Relaxed structures: amorphous SiO2/HfO2 with an oxide layer of 75% W and 25% Gd

Each slab has the added oxide between SiO2 below and HfO2 above. Learned potentials melted, quenched and relaxed it. DFT then relaxed only its middle, for up to 12 steps.

A slab (Gd2Hf24O117Si24W6), relaxed in r2SCAN:
173
Lattice="10.5 0 0 0 10.5 0 0 0 30" pbc="T T F"
O 4.05 3.231 5.063
O 6.595 4.036 5.135
O 1.349 4.02 5.315
O 7.47 6.649 5.326
O 6.12 1.372 5.472
O 3.249 5.728 5.545
O 5.039 7.69 5.481
Si 5.555 2.891 5.647
O 9.084 4.483 5.734
O 6.96 9.418 5.682
Si 2.902 4.169 5.795
Si 7.578 5.099 5.899
Si 6.583 7.89 5.962
O 8.576 0.774 6.154
Si 0.034 3.964 6.3
Si 3.808 7.034 6.309
Si 7.029 0.372 6.408
O 2.605 8.134 6.419
O 0.008 2.388 6.687
O 0.534 10.145 6.651
Si 9.966 0.881 6.964
O 5.448 2.96 7.254
Si 1.488 8.949 7.305
O 2.979 3.756 7.386
O 6.995 5.216 7.435
O 0.316 5.029 7.491
O 6.71 7.757 7.586
O 4.504 6.445 7.683
O 0.514 7.755 7.861
O 6.599 0.377 8.033
Si 4.164 3.02 8.211
Si 6.077 6.374 8.153
O 2.411 9.719 8.391
O 9.461 0.794 8.493
Si 0.559 6.25 8.502
O 3.743 1.508 8.619
Si 7.859 0.939 9.11
Si 2.814 0.42 9.366
O 1.883 5.902 9.358
O 9.75 6.312 9.477
O 7.263 2.43 9.607
O 4.797 3.646 9.564
O 6.273 6.352 9.734
O 1.477 1.114 9.97
O 8.069 0.201 10.545
Si 6.048 3.121 10.473
O 3.484 10.119 10.633
Si 2.058 6.031 10.996
Si 9.754 6.509 11.082
O 2.239 7.681 11.093
Si 6.695 6.038 11.261
O 6.345 4.427 11.416
O 5.403 2.026 11.536
O 10.016 8.06 11.495
Si 1.175 1.276 11.562
O 3.201 5.144 11.617
O 0.562 5.713 11.63
O 8.279 6.105 11.592
Si 2.775 9.068 11.646
O 10.086 1.555 11.732
Si 8.704 0.713 11.976
O 1.322 9.962 12.09
O 5.943 7.174 12.161
O 2.252 2.144 12.276
O 6.001 9.929 12.434
Si 10.459 9.017 12.699
Si 5.962 1.027 12.776
O 7.544 1.479 12.807
O 3.793 8.696 12.811
O 9.209 9.995 12.9
Gd 3.892 3.565 12.967
Si 5.402 8.495 12.967
O 4.975 1.429 13.981
O 0.437 8.357 14.053
O 5.918 4.273 14.243
O 3.134 5.09 14.532
O 5.711 8.326 14.524
O 0.504 4.339 14.677
O 2.787 2.495 14.893
O 2.712 10.194 14.902
W 2.005 4.099 15.484
O 10.428 0.071 15.613
W 3.691 0.878 15.642
W 5.841 4.711 15.975
O 10.31 6.558 16.012
W 10.482 8.331 15.963
O 5.152 6.396 16.113
O 5.12 10.287 16.191
W 5.247 8.343 16.398
O 8.898 8.758 16.478
O 10.453 2.736 16.59
O 4.705 3.557 16.637
O 7.402 4.675 16.928
W 9.901 1.09 16.984
O 2.887 1.157 17.202
O 1.847 4.671 17.195
O 1.136 8.556 17.332
O 8.151 1.159 17.39
O 6.679 8.213 17.367
O 3.813 8.252 17.404
Gd 9.909 4.892 17.464
O 0.326 0.473 18.409
O 8.932 3.476 18.984
O 0.816 6.242 18.958
O 8.687 6.333 19.022
O 0.953 3.037 19.132
O 3.369 6.339 19.139
Hf 2.207 8.013 19.067
O 5.965 9.923 19.109
O 6.334 2.872 19.185
O 3.447 2.981 19.212
O 6.159 6.388 19.19
Hf 2.166 1.356 19.34
O 8.495 9.827 19.279
O 2.958 9.934 19.284
Hf 7.202 1.016 19.39
Hf 2.143 4.67 19.487
Hf 7.287 4.684 19.486
Hf 7.212 8.173 19.471
O 0.576 8.379 20.319
Hf 10.022 3.015 20.62
Hf 9.982 6.484 20.578
Hf 4.56 9.907 20.629
Hf 9.933 10.018 20.635
Hf 4.817 2.892 20.674
Hf 4.72 6.411 20.665
O 0.639 1.143 20.788
O 5.811 1.1 20.905
O 8.562 1.31 20.946
O 0.618 4.748 20.927
O 5.844 4.65 20.935
O 5.811 8.204 20.909
O 3.294 8.111 21.012
O 3.323 1.219 21.071
O 3.34 4.705 21.128
O 8.552 4.736 21.113
O 8.588 8.082 21.085
O 4.459 2.942 22.74
O 9.708 2.944 22.735
O 4.456 6.441 22.733
O 9.706 6.442 22.728
O 4.461 9.946 22.739
O 9.71 9.947 22.732
O 1.929 2.943 22.934
O 7.178 2.941 22.932
O 1.925 6.443 22.923
O 7.176 6.442 22.922
O 1.931 9.945 22.933
O 7.178 9.942 22.93
Hf 3.045 1.195 23.224
Hf 8.294 1.192 23.217
Hf 3.042 4.695 23.217
Hf 8.292 4.693 23.211
Hf 3.042 8.192 23.215
Hf 8.292 8.192 23.209
Hf 0.453 2.943 24.323
Hf 5.706 2.941 24.325
Hf 0.453 6.442 24.315
Hf 5.705 6.44 24.317
Hf 0.456 9.942 24.32
Hf 5.707 9.94 24.324
O 1.599 1.193 24.747
O 4.408 1.195 24.703
O 6.851 1.189 24.743
O 9.657 1.195 24.694
O 1.598 4.696 24.741
O 4.407 4.696 24.695
O 6.85 4.693 24.739
O 9.655 4.698 24.69
O 1.6 8.19 24.739
O 4.408 8.191 24.69
O 6.852 8.188 24.739
O 9.657 8.194 24.685

A slab (Gd2Hf24O117Si24W6), relaxed in r2SCAN:
173
Lattice="10.5 0 0 0 10.5 0 0 0 30" pbc="T T F"
O 5.556 5.339 5.113
O 2.915 6.08 5.14
O 4.749 7.971 5.234
O 3.831 10.454 5.153
O 6.627 9.704 5.257
O 1.243 9.675 5.388
Si 4.431 6.442 5.619
O 7.293 3.114 5.666
O 9.223 9.119 5.656
Si 5.069 9.499 5.693
O 1.045 4.351 5.774
O 0.517 7.113 5.772
Si 2.395 0.167 5.951
O 1.891 1.73 6.006
Si 1.555 5.878 6.03
O 9.864 2.401 6.077
Si 6.113 4.17 6.112
Si 0.204 8.68 6.164
Si 7.862 9.688 6.334
Si 0.844 2.901 6.51
Si 8.362 2.306 6.643
O 4.822 3.277 6.584
O 8.015 0.734 6.822
O 4.457 6.346 7.233
O 5.171 9.845 7.292
O 2.683 10.059 7.438
O 6.718 4.893 7.451
O 7.599 8.615 7.549
O 1.917 5.953 7.611
O 0.293 8.938 7.771
O 8.348 3.036 8.114
O 0.941 3.118 8.124
Si 4.509 2.993 8.164
Si 3.371 5.82 8.296
Si 4.021 10.445 8.273
O 3.85 1.557 8.363
Si 7.117 3.914 8.694
O 3.652 4.265 8.713
Si 8.144 7.958 8.945
O 5.896 2.904 8.995
O 9.172 6.637 8.992
Si 0.166 9.003 9.387
O 3.333 6.771 9.604
Si 0.643 3.293 9.68
O 9.055 9.118 9.68
O 4.218 9.841 9.702
O 0.683 4.897 9.821
O 6.85 7.457 9.78
O 7.343 4.817 10.03
O 0.94 10.303 9.979
O 0.71 7.645 10.119
Si 10.327 6.252 10.15
O 9.751 2.636 10.284
O 1.77 2.367 10.463
Si 6.723 6.162 10.772
Si 1.523 0.857 11.056
O 5.173 5.921 11.115
Si 3.858 6.851 11.13
Si 4.25 9.898 11.304
O 9.813 5.893 11.62
O 2.903 0.29 11.713
O 4.117 8.347 11.7
O 5.672 0.012 11.763
Si 9.444 2.112 11.793
O 8.01 1.401 11.988
O 0.309 1.158 12.188
O 2.826 6.234 12.202
O 7.454 6.482 12.167
Si 6.84 0.539 12.795
O 9.706 3.382 12.785
W 8.572 5.142 12.979
O 7.236 4.064 13.24
O 7.561 9.948 13.694
O 5.858 1.484 13.793
Si 2.727 5.847 13.752
O 1.688 4.699 13.941
Gd 0.936 2.796 14.155
O 4.117 9.802 14.341
O 2.978 1.841 14.366
O 4.216 5.446 14.377
O 9.067 5.756 14.513
O 2.315 7.167 14.685
W 4.423 0.918 14.84
O 10.079 1.315 15.361
O 0.446 9.213 15.412
Gd 8.675 9.816 15.557
O 7.095 1.097 16.083
W 4.844 5.362 16.131
W 1.527 8.026 16.116
O 6.547 5.166 16.151
O 0.939 3.307 16.36
O 4.427 0.799 16.671
O 4.324 6.903 16.942
O 8.472 8.119 16.937
W 0.196 1.846 17.035
O 4.091 3.974 16.991
O 0.456 6.977 16.989
O 1.59 0.738 17.25
O 8.796 3.065 17.39
O 2.552 8.813 17.423
O 9.165 0.519 17.61
W 7.429 1.764 17.686
Hf 3.365 0.108 18.285
O 6.098 2.748 18.519
Hf 9.207 7.292 18.474
O 6.846 0.264 18.727
O 0.342 2.415 18.922
O 2.773 5.519 18.916
O 5.28 5.514 18.95
O 3.226 2.004 19.019
O 10.482 5.479 18.953
Hf 4.05 7.157 19.016
O 10.385 8.946 18.984
O 4.654 9.132 18.981
Hf 3.945 3.869 19.143
O 8.025 5.74 19.216
Hf 9.202 3.942 19.418
O 8.428 1.935 19.537
Hf 8.933 10.349 19.587
O 7.928 8.512 19.686
O 2.286 0.011 20.025
O 2.496 7.501 20.304
Hf 1.553 1.996 20.441
Hf 1.311 5.576 20.408
Hf 6.196 9.308 20.419
Hf 6.521 5.425 20.491
Hf 1.125 8.927 20.547
Hf 6.645 1.957 20.588
O 2.46 3.78 20.62
O 7.69 3.817 20.811
O 5.387 7.326 20.792
O 10.44 0.299 20.931
O 5.136 0.497 20.945
O 5.176 3.765 20.867
O 10.465 3.854 20.982
O 10.494 7.229 20.997
O 7.637 0.201 21.108
O 1.099 2.069 22.585
O 6.349 2.069 22.583
O 1.1 5.569 22.587
O 6.35 5.57 22.585
O 1.103 9.063 22.59
O 6.351 9.066 22.586
O 3.822 2.077 22.779
O 9.072 2.068 22.777
O 3.821 5.579 22.781
O 9.073 5.572 22.781
O 3.822 9.074 22.781
O 9.074 9.068 22.781
Hf 4.937 0.325 23.067
Hf 10.188 0.319 23.068
Hf 4.937 3.827 23.067
Hf 10.187 3.82 23.068
Hf 4.94 7.326 23.07
Hf 10.191 7.32 23.073
Hf 2.352 2.075 24.169
Hf 7.6 2.068 24.168
Hf 2.352 5.575 24.173
Hf 7.602 5.569 24.17
Hf 2.354 9.073 24.174
Hf 7.603 9.068 24.17
O 1.056 0.325 24.543
O 6.305 0.323 24.542
O 1.056 3.825 24.543
O 6.306 3.823 24.541
O 1.06 7.32 24.549
O 6.31 7.32 24.544
O 3.498 0.326 24.592
O 8.747 0.319 24.592
O 3.498 3.826 24.593
O 8.747 3.817 24.591
O 3.504 7.327 24.6
O 8.752 7.32 24.598

A slab (Gd2Hf24O117Si24W6), relaxed in r2SCAN:
173
Lattice="10.5 0 0 0 10.5 0 0 0 30" pbc="T T F"
O 7.792 6.409 5.168
O 9.318 0.576 5.282
O 6.5 4.325 5.321
O 5.131 6.697 5.276
O 0.735 9.336 5.306
O 4.4 3.028 5.358
O 9.634 3.344 5.452
O 1.735 3.892 5.543
O 7.236 1.981 5.607
O 2.828 7.731 5.565
Si 6.416 5.857 5.743
O 10.344 5.91 5.659
Si 8.843 1.992 5.942
Si 5.953 2.95 5.923
O 9.013 8.357 5.922
Si 9.833 9.723 6.018
Si 0.259 4.372 6.063
Si 9.035 6.769 6.124
Si 2.049 9.017 6.163
Si 3.193 3.701 6.271
O 2.794 10.474 6.271
Si 3.943 6.858 6.379
O 3.531 5.275 6.752
O 3.059 2.506 7.394
O 6.294 5.914 7.372
O 9.304 1.963 7.511
O 5.747 2.725 7.512
Si 2.815 0.906 7.623
O 4.352 7.884 7.615
O 1.593 8.544 7.646
O 9.842 10.011 7.618
O 0.318 4.396 7.69
O 8.743 6.346 7.696
Si 10.226 0.905 8.345
O 1.346 0.961 8.314
O 3.918 0.04 8.509
Si 7.461 5.685 8.474
O 7.516 4.09 8.791
Si 4.264 8.966 8.869
Si 6.318 2.995 8.991
O 1.519 6.3 9.099
Si 1.612 7.917 9.128
Si 0.595 4.962 9.195
O 5.674 9.015 9.674
O 4.977 3.516 9.752
O 6.957 6.475 9.789
O 3.031 8.384 9.786
O 9.924 1.065 9.927
O 6.933 1.81 9.913
O 0.331 8.556 9.864
O 1.371 3.781 10.008
O 9.799 5.368 10.112
O 8.271 9.077 10.596
O 1.993 1.21 10.772
Si 6.674 9.134 10.948
Si 9.793 8.753 11.082
Si 0.411 0.907 11.213
Si 1.885 2.813 11.185
Si 4.784 3.738 11.348
Si 6.542 6.242 11.352
O 5.239 5.296 11.523
Si 6.892 1.597 11.562
O 6.411 0.02 11.748
Si 9.465 5.78 11.682
O 3.232 3.456 11.79
O 9.778 7.371 11.905
O 6.345 7.802 11.928
O 10.447 10.029 11.92
O 7.862 5.549 11.971
O 0.535 2.321 12.148
O 5.721 2.643 12.095
O 8.234 1.908 12.362
O 10.212 4.866 12.728
Gd 9.449 3.148 13.714
O 5.839 5.788 13.907
O 8.474 7.372 14.591
O 0.512 8.593 14.615
Gd 6.24 7.786 14.754
O 4.399 9.155 14.796
O 7.714 3.989 14.902
O 4.639 3.591 14.986
O 7.42 9.787 14.962
O 0.663 3.81 15.169
W 6.145 4.706 15.321
W 9.834 7.854 15.615
O 2.532 5.784 15.719
O 3.279 0.859 16.1
O 8.578 1.424 16.152
O 6.319 6.188 16.363
O 10.473 6.328 16.372
W 4.126 9.777 16.428
W 7.49 0.138 16.515
O 5.791 0.932 16.519
W 1.3 4.851 16.454
Hf 4.283 2.538 16.59
O 9.193 9.08 16.903
O 2.744 8.785 16.993
O 5.833 8.914 16.963
O 2.536 3.459 17.131
O 5.917 3.66 17.126
O 9.791 3.953 17.451
O 1.337 5.248 18.471
O 7.637 10.303 18.497
O 4.218 10.189 18.601
O 4.253 2.353 18.766
O 7.852 2.403 18.836
O 0.696 7.769 18.836
O 0.732 10.239 18.796
O 4.248 4.852 18.941
O 7.741 7.76 18.923
O 7.751 4.835 18.954
O 4.235 7.704 18.996
Hf 9.533 8.942 19.043
W 9.315 3.595 19.08
Hf 5.945 8.837 19.071
Hf 2.434 8.944 19.074
O 0.617 2.688 19.17
Hf 2.547 3.732 19.219
Hf 5.979 3.781 19.152
Hf 0.727 1.03 20.34
Hf 4.236 0.99 20.295
Hf 7.696 1.007 20.347
O 9.708 5.039 20.278
Hf 0.843 6.327 20.26
Hf 7.748 6.341 20.346
Hf 4.239 6.266 20.382
O 5.983 10.347 20.474
O 2.526 10.385 20.53
O 9.386 10.367 20.484
O 6.012 5.198 20.626
O 5.996 2.387 20.738
O 2.462 5.13 20.711
O 2.564 2.353 20.78
O 9.369 2.373 20.811
O 6.036 7.646 20.801
O 9.519 7.594 20.758
O 2.436 7.673 20.762
O 0.741 1.231 22.447
O 4.238 1.232 22.447
O 7.739 1.233 22.448
O 0.741 6.483 22.439
O 4.241 6.484 22.438
O 7.742 6.484 22.44
O 0.741 3.758 22.637
O 4.238 3.758 22.634
O 7.739 3.76 22.636
O 0.74 9.01 22.636
O 4.246 9.011 22.635
O 7.744 9.012 22.633
Hf 2.489 2.641 22.929
Hf 5.988 2.644 22.926
Hf 9.489 2.643 22.927
Hf 2.493 7.895 22.919
Hf 5.994 7.895 22.919
Hf 9.491 7.895 22.922
Hf 0.742 5.231 24.024
Hf 4.24 5.231 24.022
Hf 7.741 5.232 24.024
Hf 0.741 10.478 24.03
Hf 4.243 10.479 24.029
Hf 7.742 10.479 24.03
O 2.488 1.271 24.404
O 5.986 1.276 24.402
O 9.493 1.274 24.402
O 5.988 4.086 24.448
O 2.489 6.524 24.391
O 5.991 6.527 24.394
O 9.493 6.525 24.396
O 2.494 9.329 24.449
O 2.491 4.081 24.453
O 9.49 4.084 24.451
O 5.996 9.332 24.451
O 9.489 9.33 24.454

A slab (Gd2Hf24O117Si24W6), relaxed in r2SCAN:
173
Lattice="10.5 0 0 0 10.5 0 0 0 30" pbc="T T F"
O 3.676 7.601 5.028
O 5.307 5.463 5.243
O 3.082 10.198 5.162
O 2.122 2.226 5.324
O 2.661 4.949 5.318
O 0.123 4.007 5.52
O 5.762 9.239 5.535
Si 3.829 6.07 5.625
Si 4.127 9.036 5.707
O 0.396 0.261 5.753
O 7.866 4.524 5.777
O 7.292 7.121 5.768
O 8.358 9.813 5.832
Si 1.979 0.696 5.9
O 8.884 2.026 5.878
Si 1.704 3.715 5.881
Si 6.698 5.622 6.124
Si 9.169 3.607 6.202
Si 7.172 8.71 6.201
Si 9.377 0.523 6.33
O 3.804 6.419 7.208
O 4.008 9.13 7.324
O 2.336 0.606 7.495
O 1.901 3.538 7.484
O 6.119 5.39 7.676
O 9.402 3.874 7.787
O 7.287 8.563 7.835
O 9.405 0.626 7.957
O 8.967 6.445 8.071
Si 3.455 10.267 8.319
Si 4.685 5.792 8.399
Si 9.754 5.168 8.692
O 0.86 5.498 8.744
Si 8.414 7.812 8.745
O 4.608 0.813 8.842
Si 2.023 4.355 8.871
O 3.611 4.715 9.029
O 9.607 8.841 9.089
Si 9.43 10.42 9.389
O 2.7 9.578 9.566
O 5.039 6.705 9.732
O 7.896 7.179 10.15
O 8.03 0.237 10.154
O 1.533 3.577 10.204
O 9.325 4.921 10.206
O 0.104 0.406 10.365
Si 4.659 1.198 10.434
O 6.06 1.929 10.653
O 3.495 2.19 10.893
Si 7.537 1.451 11.103
Si 3.051 9.432 11.142
Si 4.796 7.042 11.322
O 4.381 10.368 11.346
O 8.484 2.657 11.444
Si 2.178 2.876 11.5
W 8.429 5.853 11.541
O 3.442 7.917 11.46
O 6.874 5.066 11.796
Si 0.538 0.395 11.922
O 1.767 9.835 12.043
O 5.962 7.911 12.087
O 1.153 1.86 12.229
O 4.445 5.719 12.181
O 7.225 0.879 12.637
O 8.548 7.458 12.568
O 2.643 3.883 12.677
O 9.781 0.032 12.905
O 9.218 4.933 12.864
Si 3.973 4.622 13.223
Si 7.139 7.926 13.214
Gd 7.532 3.452 13.335
Si 8.317 0.165 13.606
O 5.106 3.516 13.664
O 7.567 9.285 14.003
O 6.691 6.817 14.302
O 3.531 5.22 14.702
O 4.324 0.322 14.864
O 8.389 1.208 14.869
O 1.83 9.501 15.108
O 7.582 4.504 15.31
O 4.146 7.741 15.257
O 0.682 6.833 15.449
Gd 4.31 2.481 15.514
Si 7.236 6.016 15.595
W 3.466 9.418 15.613
O 2.218 1.793 16.22
O 6.295 1.962 16.232
W 4.117 5.971 16.35
O 8.408 6.909 16.296
O 5.929 6.132 16.625
W 7.871 1.274 16.772
W 10.186 7.209 16.792
O 9.937 1.04 16.865
O 3.931 4.268 17.131
O 0.122 8.869 17.344
O 7.4 10.182 17.323
O 0.184 3.442 17.439
O 3.529 9.686 17.404
W 0.962 1.808 17.469
O 3.212 6.852 17.522
O 0.193 6.104 18.084
O 8.035 2.429 18.19
O 1.295 0.493 18.838
O 2.058 2.806 18.949
O 5.372 2.768 19.129
O 5.545 8.022 19.091
O 8.831 7.955 19.077
O 5.499 5.258 19.208
O 5.485 0.012 19.283
Hf 0.357 4.36 19.284
O 8.844 4.942 19.308
O 8.929 10.496 19.344
Hf 7.071 3.972 19.45
O 2.118 5.335 19.408
O 1.947 8.442 19.427
Hf 0.05 9.202 19.42
Hf 3.878 9.158 19.367
Hf 3.772 4.067 19.467
Hf 7.191 9.238 19.502
O 10.49 2.594 20.407
Hf 5.382 1.426 20.647
Hf 1.875 1.46 20.645
Hf 8.895 6.586 20.654
Hf 5.485 6.651 20.692
Hf 1.945 6.846 20.737
Hf 8.925 1.352 20.753
O 7.259 2.535 20.822
O 3.497 0.06 20.918
O 3.604 2.578 20.905
O 0.074 7.795 20.906
O 3.787 7.775 20.912
O 7.215 7.797 20.975
O 7.148 5.248 21.148
O 0.186 5.329 21.124
O 7.167 0.019 21.164
O 0.249 0.086 21.158
O 3.836 5.252 21.174
O 1.931 1.197 22.784
O 5.431 1.2 22.778
O 8.922 1.199 22.78
O 1.933 6.449 22.788
O 8.924 6.45 22.792
O 5.435 6.452 22.79
O 1.935 3.92 22.977
O 5.432 3.923 22.982
O 8.93 3.923 22.98
O 1.934 9.17 22.979
O 5.437 9.169 22.983
O 8.933 9.169 22.98
Hf 0.184 5.037 23.269
Hf 3.684 5.036 23.27
Hf 7.182 5.04 23.273
Hf 0.183 10.285 23.265
Hf 3.686 10.284 23.263
Hf 7.184 10.286 23.264
Hf 1.933 2.447 24.367
Hf 5.432 2.446 24.366
Hf 8.93 2.449 24.366
Hf 1.934 7.699 24.371
Hf 5.435 7.699 24.376
Hf 8.933 7.7 24.375
O 3.685 1.15 24.736
O 0.176 1.152 24.736
O 7.178 1.153 24.738
O 0.185 6.402 24.743
O 3.684 6.402 24.745
O 0.184 3.593 24.789
O 3.681 3.592 24.796
O 7.181 3.595 24.796
O 7.181 6.403 24.754
O 0.184 8.845 24.794
O 3.684 8.844 24.794
O 7.186 8.848 24.798

A slab (Gd2Hf24O117Si24W6), relaxed in r2SCAN:
173
Lattice="10.5 0 0 0 10.5 0 0 0 31" pbc="T T F"
O 2.317 4.683 5.484
O 10.159 4.002 5.647
O 4.77 3.497 5.678
O 4.715 6.122 5.755
O 7.372 3.883 6.036
Si 3.841 4.795 6.077
O 1.594 2.268 6.258
Si 1.159 3.825 6.273
O 6.919 7.622 6.288
O 6.469 1.469 6.51
O 2.811 0.039 6.63
Si 6.066 3.047 6.561
Si 8.874 3.632 6.598
O 8.157 9.908 6.631
Si 5.41 7.195 6.765
O 4.389 8.449 6.833
O 8.982 2.022 6.892
O 9.612 7.793 7.045
Si 7.846 0.887 7.187
Si 8.081 8.376 7.172
Si 2.26 1.358 7.407
Si 3.17 9.232 7.524
O 3.602 4.779 7.676
O 1.856 8.238 7.69
O 1.033 4.197 7.859
O 8.996 4.578 7.921
O 5.712 3.369 8.133
O 3.384 2.216 8.219
Si 0.318 7.854 8.166
O 5.585 6.609 8.28
O 1.217 0.791 8.509
Si 4.162 3.597 8.618
O 7.567 8.204 8.732
O 7.768 0.681 8.773
Si 10.361 4.846 8.774
O 0.245 6.421 8.939
O 3.718 9.927 8.9
O 10.392 9.069 9.142
Si 6.512 7.169 9.475
Si 0.429 0.035 9.692
Si 8.021 1.577 10.142
O 3.874 4.029 10.104
O 9.793 1.438 10.199
O 10.192 4.074 10.155
O 5.489 8.138 10.238
O 7.641 3.155 10.343
O 7.156 5.906 10.329
Si 4.068 8.931 10.262
O 1.776 2.564 10.555
O 2.793 7.982 10.555
Si 0.235 2.801 10.969
O 1.109 10.452 11.127
Si 3.203 3.002 11.151
Si 7.205 4.519 11.249
O 7.357 0.768 11.34
O 4.198 1.769 11.3
O 1.084 5.916 11.63
O 4.318 9.759 11.607
O 5.735 4.277 11.896
O 4.017 6.281 12.02
W 2.27 7.019 12.267
Si 4.224 0.607 12.431
O 0.134 2.891 12.513
O 3.183 3.84 12.556
O 8.17 4.633 12.55
Si 4.503 4.911 12.745
Si 1.384 10.267 12.758
O 1.607 8.674 12.89
Si 7.167 0.878 12.975
O 2.751 0.599 13.148
O 5.565 0.816 13.309
O 7.869 2.228 13.507
O 0.144 0.246 13.635
O 8.027 10.147 13.557
Gd 1.139 4.319 13.914
O 2.199 6.328 13.93
Si 8.189 3.774 13.994
O 4.718 5.076 14.277
O 9.617 4.03 14.731
W 9.281 10.453 15.016
O 7.072 4.117 15.083
O 10.029 9.073 15.692
O 1.673 3.55 15.915
O 9.599 1.428 15.985
Hf 5.672 5.181 16.023
O 7.07 6.788 16.015
O 7.595 10.21 16.03
O 4.186 6.623 16.499
O 3.518 1.394 16.74
O 4.309 3.943 16.944
Gd 10.111 3.376 16.996
O 9.445 5.668 17.241
W 2.857 2.856 17.3
W 8.011 6.66 17.571
O 1.114 2.006 17.823
O 8.341 8.467 17.813
O 5.607 9.034 17.821
W 7.023 10.002 17.77
O 6.339 1.22 17.931
O 6.693 5.224 17.857
O 2.28 8.228 17.916
W 3.262 6.749 18.023
O 2.105 5.31 18.054
O 4.731 6.522 19.198
O 2.875 2.92 19.274
O 0.104 3.58 19.53
O 7.775 6.637 19.521
O 7.696 10.466 19.548
O 7.866 3.431 19.614
O 10.477 7.007 19.603
O 10.474 10.355 19.555
O 5.344 3.441 19.7
O 2.497 10.407 19.684
Hf 1.181 1.541 19.831
Hf 6.597 1.838 19.86
Hf 1.191 8.723 19.924
Hf 6.418 5.101 19.96
Hf 1.058 5.321 20.013
O 2.437 6.932 19.993
O 4.995 1.421 21.022
O 4.942 8.749 20.984
Hf 3.845 3.343 21.101
Hf 9.047 10.334 21.129
O 10.202 1.678 21.245
Hf 9.174 3.45 21.162
Hf 9.024 7.044 21.154
Hf 4.013 7.058 21.208
Hf 3.792 10.33 21.196
O 4.955 5.247 21.395
O 10.16 5.247 21.445
O 10.286 8.695 21.409
O 2.38 4.82 21.469
O 2.457 1.737 21.572
O 7.716 1.66 21.583
O 7.659 5.138 21.604
O 7.819 8.649 21.635
O 2.432 8.707 21.643
O 3.606 3.401 23.245
O 8.857 3.398 23.249
O 3.602 6.909 23.243
O 8.854 6.898 23.248
O 3.608 10.4 23.241
O 8.86 10.393 23.249
O 1.081 3.402 23.437
O 6.334 3.4 23.443
O 1.078 6.902 23.437
O 6.329 6.9 23.44
O 1.083 10.401 23.436
O 6.334 10.399 23.442
Hf 7.449 1.649 23.735
Hf 2.199 1.651 23.726
Hf 2.195 5.153 23.728
Hf 7.446 5.152 23.733
Hf 7.447 8.649 23.733
Hf 2.198 8.651 23.725
Hf 4.862 3.399 24.83
Hf 10.114 3.398 24.83
Hf 4.859 6.901 24.828
Hf 10.112 6.9 24.829
Hf 4.862 10.398 24.827
Hf 10.117 10.397 24.829
O 0.763 1.648 25.25
O 3.57 1.652 25.198
O 8.823 1.651 25.204
O 3.567 5.155 25.199
O 8.82 5.152 25.203
O 8.82 8.649 25.206
O 3.569 8.656 25.199
O 6.01 1.649 25.255
O 0.76 5.15 25.252
O 6.007 5.15 25.256
O 0.762 8.65 25.252
O 6.01 8.648 25.255
